Relaxed structures: GaN/Al0.25Ga0.75N on GaN(0001)

Each layer is strained to the substrate's lattice, and an alloy is one quasirandom cell.

A superlattice of the two layers (Al7Ga41N48), relaxed in r2SCAN:
96
Lattice="6.364 0 0 -3.182 5.5114 0 0 0 30.8994" pbc="T T T"
N 3.184 1.837 0.608
N 1.589 4.592 0.602
N 0.001 1.841 0.661
N -1.586 4.592 0.658
Ga 1.599 0.923 1.28
Ga 4.768 0.914 1.27
Ga 0.008 3.679 1.285
Ga 3.176 3.672 1.268
N 1.594 0.92 3.233
N 4.772 0.917 3.227
N 0.003 3.676 3.236
N 3.18 3.674 3.226
Ga 0 1.836 3.864
Ga 3.184 1.838 3.868
Ga -1.592 4.593 3.864
Ga 1.593 4.594 3.871
N -0.001 1.836 5.822
N 3.182 1.837 5.824
N -1.592 4.592 5.822
N 1.592 4.593 5.826
Ga 1.591 0.918 6.459
Ga 4.773 0.919 6.463
Ga -0.001 3.674 6.459
Ga 3.182 3.674 6.463
N 1.59 0.918 8.417
N 4.772 0.918 8.419
N -0.001 3.674 8.417
N 3.181 3.673 8.419
Ga -0.001 1.836 9.056
Ga 3.181 1.836 9.058
Ga -1.592 4.593 9.056
Ga 1.59 4.592 9.056
N -0.001 1.836 11.011
N 3.18 1.836 11.015
N -1.592 4.593 11.011
N 1.589 4.592 11.011
Ga 4.773 0.917 11.649
Ga -0.002 3.673 11.648
Ga 3.181 3.675 11.649
Ga 1.588 0.917 11.652
N 1.586 0.916 13.611
N 4.774 0.916 13.607
N -0.002 3.673 13.602
N 3.181 3.677 13.607
Ga 3.182 1.837 14.234
Ga 1.588 4.591 14.246
Ga -0.003 1.839 14.252
Ga -1.591 4.589 14.252
N 3.183 1.838 16.183
N -0.004 1.876 16.214
N -1.559 4.57 16.215
N 1.556 4.572 16.205
Ga 1.592 0.919 16.82
Ga 4.769 0.915 16.829
Al 0.002 3.675 16.817
Ga 3.177 3.672 16.831
N 0.037 3.696 18.712
N 1.628 0.94 18.769
N 4.737 0.898 18.789
N 3.147 3.653 18.793
Ga 0 1.844 19.363
Al 3.184 1.837 19.376
Ga -1.583 4.59 19.367
Al 1.586 4.591 19.364
N 0.001 1.84 21.308
N 3.183 1.835 21.271
N -1.586 4.593 21.317
N 1.586 4.593 21.261
Ga 1.593 0.923 21.94
Ga 4.772 0.916 21.93
Ga 0.007 3.675 21.941
Ga 3.176 3.673 21.921
N 1.555 0.939 23.901
N 4.81 0.937 23.892
N 0.003 3.634 23.895
N 3.18 3.677 23.872
Al -0.001 1.84 24.509
Ga 3.185 1.837 24.501
Ga -1.589 4.591 24.51
Ga 1.589 4.594 24.511
N 3.185 1.839 26.444
N -0.003 1.878 26.413
N -1.559 4.572 26.47
N 1.558 4.575 26.463
Ga 1.586 0.924 27.063
Ga 4.778 0.921 27.074
Al 0.003 3.67 27.059
Ga 3.179 3.675 27.082
N 1.626 0.942 29.012
N 4.741 0.9 29.033
N 0.038 3.693 28.955
N 3.148 3.654 29.039
Ga 0.001 1.845 29.614
Al 3.185 1.839 29.616
Ga -1.582 4.59 29.609
Al 1.587 4.591 29.606
